Relaxed point defects in Ag4TeO5 (C2/c)

Each is one defect in a periodic cell, named by the atoms that it adds and removes. Nearby atoms may have rearranged, and its site needn't be the most stable one. Unless it was free, the lattice is the bulk crystal's, which may come from another functional.

N in place of one O atom (Ag48NO59Te12, charge +1), loosely relaxed in r2SCAN:
120
Lattice="-2.9653 0 10.9434 8.0246 -9.3643 -0.0112 8.0246 9.3643 -0.0112" pbc="T T T"
Ag 4.011 -4.631 0.121
Te 5.532 -1.354 0.099
Te 13.631 1.798 0.123
Te 5.609 4.878 0.116
Ag 9.017 4.559 0.206
Ag 12.095 -1.506 0.258
Ag 8.914 -1.608 0.402
Ag 8.947 -7.9 0.585
O 2.605 2.933 0.778
O 9.144 -4.122 1.009
O 11.895 -4.001 1.024
O 1.027 -0.858 1.004
O 3.803 -0.692 0.979
O 9.097 2.226 0.95
O 11.883 2.415 0.952
O 6.693 -6.463 1.224
O 2.501 -3.13 1.16
O 6.709 -0.333 1.169
O 10.621 -0.023 1.166
O 5.636 3.282 1.194
O 5.552 -2.831 1.322
O 6.761 5.751 1.336
O 13.671 0.34 1.361
Ag 10.62 -2.607 2.473
Ag 10.55 3.801 2.498
Ag 8.722 -5.524 2.646
Ag 7.245 -2.733 2.702
Ag 2.778 0.592 2.691
Ag 8.774 0.866 2.699
Ag 7.274 3.579 2.665
Ag 5.845 7.099 2.738
Ag 8.735 7.059 2.671
Ag 7.288 -8.953 2.807
Ag 5.802 -5.38 2.85
Ag 5.91 0.815 2.78
Ag 3.948 3.356 2.759
Ag 3.913 -2.539 3.012
Ag 11.948 0.731 2.996
O 7.799 -6.812 4.139
O 8.889 -3.07 4.127
O 7.845 -0.543 4.074
O 8.851 3.437 4.151
O 0.926 0.068 4.275
N 2.768 2.263 4.302
O 11.919 3.023 4.297
O 7.832 6.01 4.345
O 4.029 6.058 4.302
O 10.674 -0.932 4.362
O 13.425 -0.937 4.411
O 4.006 -0.229 4.54
O 5.621 2.04 4.54
O 5.448 -4.084 4.575
O 2.659 -3.885 4.553
Ag 5.64 4.487 4.969
Ag 10.519 -4.821 5.063
Ag 5.596 -7.993 5.217
Ag 5.622 -1.656 5.237
Te 8.955 -1.517 5.248
Ag 10.491 1.518 5.332
Te 1.002 1.686 5.31
Te 8.931 4.891 5.401
Te 12.119 -1.806 5.507
Te 4.075 -4.92 5.608
Te 4.163 1.401 5.615
Ag 2.667 -1.623 5.824
Ag 7.578 1.633 5.771
Ag 7.466 7.96 5.769
Ag 7.383 -4.655 5.979
O 10.386 -2.478 6.35
O 7.593 -2.239 6.386
O 9.108 0.01 6.424
O 1.145 3.324 6.362
O 10.358 3.841 6.436
O 2.421 0.886 6.544
O -0.309 0.976 6.517
O 7.58 4.073 6.471
O 5.195 -6.048 6.642
O 1.111 -3.06 6.715
O 12.106 -0.283 6.68
O 4.262 2.979 6.701
O 5.259 6.621 6.667
O 5.252 0.441 6.839
O 4.132 -3.482 6.873
Ag 1.06 -0.636 7.971
Ag 9.163 2.486 7.972
Ag 7.288 -7.018 8.115
Ag 9.166 -3.36 8.11
Ag 7.314 -0.796 8.106
Ag 5.741 8.876 8.142
Ag 5.844 2.667 8.156
Ag 4.352 5.425 8.207
Ag 7.24 5.405 8.199
Ag 4.408 -7.086 8.345
Ag 5.789 -3.502 8.265
Ag 4.366 -0.875 8.289
Ag 10.473 -0.414 8.345
Ag 2.466 2.758 8.287
Ag 2.399 -3.91 8.549
O 6.381 -5.617 9.454
O -0.677 -0.204 9.613
O 7.449 2.869 9.595
O 7.416 -3.138 9.749
O 6.391 0.325 9.735
O 6.307 6.629 9.729
O 2.463 0.081 9.764
O 10.522 3.238 9.786
O 1.211 4.109 9.812
O 3.958 4.113 9.907
O 10.542 -2.88 9.996
O 1.114 -2.302 9.977
O 3.892 -2.212 9.963
O 9.257 0.792 9.972
O 12.074 0.99 10.053
Ag 1.03 1.6 10.533
Ag 4.111 1.693 10.477
Ag 4.118 7.991 10.594
Te 7.494 -4.782 10.74
Ag 4.09 -4.495 10.752
Te -0.604 -1.67 10.844
Te 7.491 1.404 10.828

N in place of one O atom (Ag48NO59Te12, atomic moments summing to 0.9 μB), loosely relaxed in r2SCAN:
120
Lattice="-2.9653 0 10.9434 8.0246 -9.3643 -0.0112 8.0246 9.3643 -0.0112" pbc="T T T"
Te 5.524 -1.375 0.069
Te 13.611 1.773 0.107
Te 5.598 4.861 0.112
Ag 12.078 -1.522 0.244
Ag 8.95 4.577 0.299
Ag 8.894 -1.629 0.373
Ag 8.909 -7.877 0.493
O 2.588 2.935 0.813
O 9.08 2.22 0.947
O 9.141 -4.108 1.024
O 11.897 -4.006 1.036
O 1.055 -0.878 1.046
O 3.816 -0.733 0.977
O 11.873 2.409 0.955
O 2.514 -3.182 1.107
O 6.715 -0.365 1.138
O 6.699 -6.495 1.191
O 10.611 -0.027 1.189
O 5.649 3.276 1.199
O 5.579 -2.866 1.273
O 6.757 5.758 1.309
O 13.665 0.33 1.362
Ag 10.591 -2.559 2.461
Ag 10.604 3.782 2.501
Ag 8.723 -5.508 2.667
Ag 7.24 -2.708 2.683
Ag 2.727 0.595 2.651
Ag 5.89 0.804 2.738
Ag 8.764 0.871 2.702
Ag 7.293 3.568 2.682
Ag 5.86 7.125 2.713
Ag 8.758 7.074 2.732
Ag 7.293 -8.922 2.8
Ag 5.803 -5.393 2.809
Ag 3.931 3.369 2.768
Ag 3.917 -2.608 2.952
Ag 11.964 0.757 3.018
O 8.865 -3.007 4.119
O 7.84 -0.468 4.141
O 7.788 -6.79 4.153
O 8.897 3.361 4.179
O 12.025 -3.272 4.252
O 0.917 0.088 4.282
N 2.753 2.275 4.307
O 11.961 3.005 4.338
O 7.821 5.892 4.299
O 10.671 -0.891 4.39
O 13.442 -0.939 4.416
O 5.464 -4.089 4.535
O 2.669 -3.915 4.515
O 3.991 -0.208 4.5
O 5.616 2.057 4.493
Ag 5.632 4.501 4.949
Ag 5.623 -1.684 5.119
Ag 2.54 4.562 5.096
Ag 5.616 -7.984 5.262
Te 8.952 -1.485 5.278
Te 1.002 1.712 5.317
Ag 10.509 1.526 5.386
Te 8.954 4.846 5.394
Te 12.121 -1.802 5.496
Te 4.099 -4.895 5.603
Te 4.174 1.403 5.58
Ag 2.59 -1.585 5.72
Ag 7.546 1.621 5.796
Ag 7.461 7.926 5.768
Ag 7.399 -4.645 5.977
O 10.39 -2.471 6.348
O 7.596 -2.227 6.406
O 1.173 3.345 6.365
O 9.129 0.014 6.487
O 2.436 0.898 6.539
O -0.293 1.006 6.537
O 10.4 3.867 6.47
O 7.622 4.042 6.495
O 5.252 6.571 6.623
O 5.23 -5.964 6.682
O 1.102 -3.054 6.652
O 12.134 -0.305 6.703
O 4.269 2.983 6.676
O 4.164 -3.415 6.811
O 5.269 0.438 6.792
Ag 1.037 -0.595 7.959
Ag 9.154 2.438 7.955
Ag 7.286 -6.979 8.134
Ag 9.152 -3.428 8.085
Ag 7.282 -0.811 8.119
Ag 4.339 -0.851 8.241
Ag 5.833 2.672 8.157
Ag 4.34 5.417 8.196
Ag 7.24 5.415 8.199
Ag 5.754 8.879 8.151
Ag 4.383 -7.12 8.296
Ag 5.793 -3.497 8.257
Ag 2.476 2.73 8.291
Ag 10.465 -0.525 8.385
Ag 2.452 -3.853 8.482
O 6.344 -5.63 9.513
O -0.694 -0.192 9.645
O 7.442 2.855 9.601
O 6.28 6.654 9.715
O 7.426 -3.157 9.754
O 2.441 0.081 9.758
O 6.376 0.308 9.754
O 10.505 3.199 9.76
O 1.196 4.073 9.825
O 1.098 -2.298 9.937
O 3.873 -2.216 9.906
O 3.958 4.104 9.906
O 10.527 -2.911 9.974
O 9.229 0.763 9.98
O 12.03 0.942 10.022
Ag 4.106 1.673 10.464
Ag 1.009 1.588 10.566
Ag 4.109 7.965 10.635
Ag 4.073 -4.513 10.719
Te 7.488 -4.791 10.763
Te -0.609 -1.683 10.847
Te 7.481 1.393 10.84
Ag 8.94 4.687 10.769

N in place of one O atom (Ag48NO59Te12, charge -1), loosely relaxed in r2SCAN:
120
Lattice="-2.9653 0 10.9434 8.0246 -9.3643 -0.0112 8.0246 9.3643 -0.0112" pbc="T T T"
Te 5.549 -1.389 0.074
Te 13.622 1.775 0.095
Te 5.594 4.878 0.097
Ag 12.073 -1.524 0.234
Ag 8.941 4.583 0.318
Ag 8.911 -1.629 0.392
Ag 8.918 -7.895 0.487
O 2.574 2.961 0.774
O 9.139 -4.08 1.017
O 11.892 -3.976 1.004
O 3.84 -0.75 0.988
O 9.088 2.226 0.972
O 11.887 2.401 0.958
O 2.56 -3.192 1.14
O 1.065 -0.902 1.053
O 6.714 -6.489 1.169
O 6.736 -0.383 1.153
O 10.623 -0.02 1.203
O 5.633 3.294 1.181
O 5.6 -2.88 1.273
O 13.684 0.327 1.343
O 6.748 5.783 1.294
Ag 10.619 -2.553 2.487
Ag 10.614 3.829 2.48
Ag 2.662 0.548 2.639
Ag 8.754 -5.499 2.668
Ag 7.257 -2.687 2.7
Ag 8.756 0.883 2.725
Ag 3.93 3.243 2.728
Ag 7.261 3.562 2.684
Ag 5.856 7.145 2.726
Ag 7.29 -8.902 2.81
Ag 5.84 -5.379 2.795
Ag 5.873 0.761 2.754
Ag 8.752 7.099 2.761
Ag 3.923 -2.438 2.995
Ag 11.98 0.765 3.018
O 8.897 -2.979 4.13
O 7.794 -6.767 4.173
O 7.855 -0.447 4.185
O 8.886 3.335 4.158
O 12.077 -3.184 4.268
O 0.864 0.086 4.313
N 2.733 2.241 4.335
O 11.961 3.019 4.297
O 7.796 5.856 4.273
O 13.457 -0.872 4.443
O 10.675 -0.839 4.421
O 5.457 -4.068 4.503
O 2.646 -3.929 4.482
O 3.996 -0.259 4.529
O 5.606 2.023 4.495
Ag 2.618 4.519 4.903
Ag 5.589 4.487 4.975
Ag 5.636 -7.929 5.226
Ag 5.648 -1.68 5.186
Te 8.973 -1.472 5.311
Te 1.004 1.719 5.35
Ag 10.499 1.534 5.393
Te 8.937 4.82 5.368
Te 12.142 -1.748 5.525
Te 4.094 -4.886 5.565
Te 4.144 1.392 5.577
Ag 2.532 -1.584 5.691
Ag 7.508 1.604 5.84
Ag 7.466 7.918 5.791
Ag 7.449 -4.648 5.881
O 10.416 -2.425 6.381
O 7.623 -2.246 6.426
O 1.121 3.316 6.445
O 10.397 3.86 6.437
O 9.116 0.016 6.542
O -0.317 0.98 6.547
O 7.618 4.016 6.484
O 1.084 -3.08 6.623
O 2.433 0.876 6.575
O 5.213 -5.955 6.651
O 12.137 -0.258 6.736
O 4.283 2.983 6.67
O 5.272 6.626 6.659
O 4.136 -3.409 6.78
O 5.261 0.459 6.808
Ag 9.173 -3.564 8.018
Ag 1.037 -0.566 7.979
Ag 9.156 2.44 7.955
Ag 7.278 -6.982 8.145
Ag 7.272 -0.816 8.135
Ag 5.799 -3.505 8.205
Ag 4.336 -0.865 8.218
Ag 5.824 2.667 8.168
Ag 4.351 5.415 8.187
Ag 7.244 5.393 8.193
Ag 5.767 8.911 8.177
Ag 4.382 -7.113 8.269
Ag 2.502 2.727 8.289
Ag 10.467 -0.599 8.416
Ag 2.433 -3.835 8.452
O 6.315 -5.587 9.492
O 7.434 2.853 9.616
O 7.429 -3.133 9.728
O -0.688 -0.209 9.676
O 6.31 6.613 9.745
O 2.456 0.081 9.786
O 6.368 0.306 9.781
O 10.49 3.203 9.755
O 1.189 4.091 9.81
O 10.528 -2.903 9.936
O 1.116 -2.306 9.934
O 3.886 -2.22 9.893
O 3.953 4.106 9.901
O 9.222 0.771 9.983
O 12.028 0.948 9.993
Ag 4.114 1.678 10.47
Ag 1.019 1.594 10.579
Ag 4.128 7.964 10.639
Te 7.473 -4.757 10.74
Ag 4.084 -4.525 10.664
Ag 8.967 4.69 10.797
Te -0.587 -1.707 10.865
Te 7.478 1.395 10.856
